Relaxed structures from a DFT study of the CsCl-type NiAl(110) / 3.4 Cl atoms per nm² / CsCl-type NiAl(110) junction

They can include metastable forms and reference structures, such as a clean host or a free molecule. Learned potentials proposed many of the starting structures, and made any amorphous part.

One of the parted halves (Al25ClNi24), relaxed in r2SCAN with the first 20 atoms held:
50
Lattice="7.0148 0 0 2.3382 8.267 0 0 0 34" pbc="T T F"
Ni 3.507 0 6.5
Al 5.846 0.827 6.5
Ni 1.169 1.653 6.5
Al 3.507 2.48 6.5
Ni 5.846 3.307 6.5
Al 1.169 4.133 6.5
Ni 3.507 4.96 6.5
Al 5.846 5.787 6.5
Ni 8.184 6.614 6.5
Al 3.507 7.44 6.5
Ni 0 0 8.525
Al 2.338 0.827 8.525
Ni 4.676 1.653 8.525
Al 7.015 2.48 8.525
Ni 2.338 3.307 8.525
Al 4.676 4.133 8.525
Ni 7.015 4.96 8.525
Al 2.338 5.787 8.525
Ni 4.676 6.614 8.525
Al 7.015 7.44 8.525
Ni 3.512 0.005 10.529
Al 5.842 0.835 10.542
Al 3.507 2.481 10.542
Ni 3.508 4.951 10.55
Al 5.838 5.789 10.534
Ni 8.188 6.612 10.532
Al 3.509 7.437 10.531
Ni 1.16 1.672 10.556
Ni 5.847 3.311 10.585
Al 1.175 4.13 10.554
Ni 0.001 0 12.52
Al 2.331 0.791 12.526
Ni 6.995 4.955 12.533
Al 7.023 7.438 12.533
Ni 4.648 1.656 12.575
Al 6.97 2.489 12.644
Ni 2.362 3.287 12.588
Al 4.681 4.119 12.62
Al 2.329 5.789 12.566
Ni 4.668 6.589 12.557
Ni 1.219 1.597 14.439
Ni 3.538 0.027 14.462
Ni 3.473 5.048 14.504
Ni 8.133 6.559 14.489
Al 5.883 0.749 14.594
Al 8.138 4.098 14.578
Al 5.848 5.873 14.573
Al 3.462 2.416 14.673
Al 3.493 7.458 14.665
Cl 4.263 3.754 16.31

One of the parted halves (Al28ClNi29), relaxed in r2SCAN with the first 20 atoms held:
58
Lattice="7.0148 0 0 2.3382 8.267 0 0 0 34" pbc="T T F"
Ni 7.015 0.016 24.818
Al 2.339 0.843 24.818
Ni 4.677 1.669 24.818
Al 7.015 2.496 24.818
Ni 2.339 3.323 24.818
Al 4.677 4.15 24.818
Ni 7.015 4.976 24.818
Al 2.339 5.803 24.818
Ni 4.677 6.63 24.818
Al 7.015 7.456 24.818
Ni 3.508 0.016 26.843
Al 5.846 0.843 26.843
Ni 1.17 1.669 26.843
Al 3.508 2.496 26.843
Ni 5.846 3.323 26.843
Al 8.184 4.15 26.843
Ni 3.508 4.976 26.843
Al 5.846 5.803 26.843
Ni 8.184 6.63 26.843
Al 3.508 7.456 26.843
Cl 5.845 3.321 15.806
Al 7.015 7.456 16.7
Al 2.396 0.772 16.762
Al 2.28 5.873 16.762
Ni 4.805 1.622 16.863
Ni 6.885 5.023 16.861
Ni 4.61 6.651 16.889
Ni 2.405 8.262 16.889
Al 3.496 2.551 18.654
Ni 5.846 3.323 18.729
Al 1.181 4.095 18.654
Ni 3.562 0.066 18.798
Al 5.9 0.828 18.783
Ni 1.203 1.639 18.772
Ni 3.473 5.007 18.772
Al 5.791 5.818 18.782
Ni 8.13 6.581 18.799
Al 3.507 7.457 18.821
Ni 4.675 1.679 20.749
Al 7.013 2.501 20.742
Ni 2.338 3.323 20.722
Al 4.679 4.145 20.742
Ni 7.016 4.967 20.748
Ni 0.004 0.017 20.825
Al 2.343 0.852 20.783
Al 2.334 5.794 20.783
Ni 4.673 6.63 20.825
Al 7.015 7.457 20.798
Ni 3.499 0.009 22.81
Al 5.837 0.854 22.801
Ni 1.167 1.681 22.803
Al 3.505 2.497 22.783
Ni 5.846 3.323 22.779
Al 8.186 4.149 22.783
Ni 3.51 4.965 22.803
Al 5.855 5.792 22.801
Ni 8.193 6.637 22.811
Al 3.508 7.456 22.814
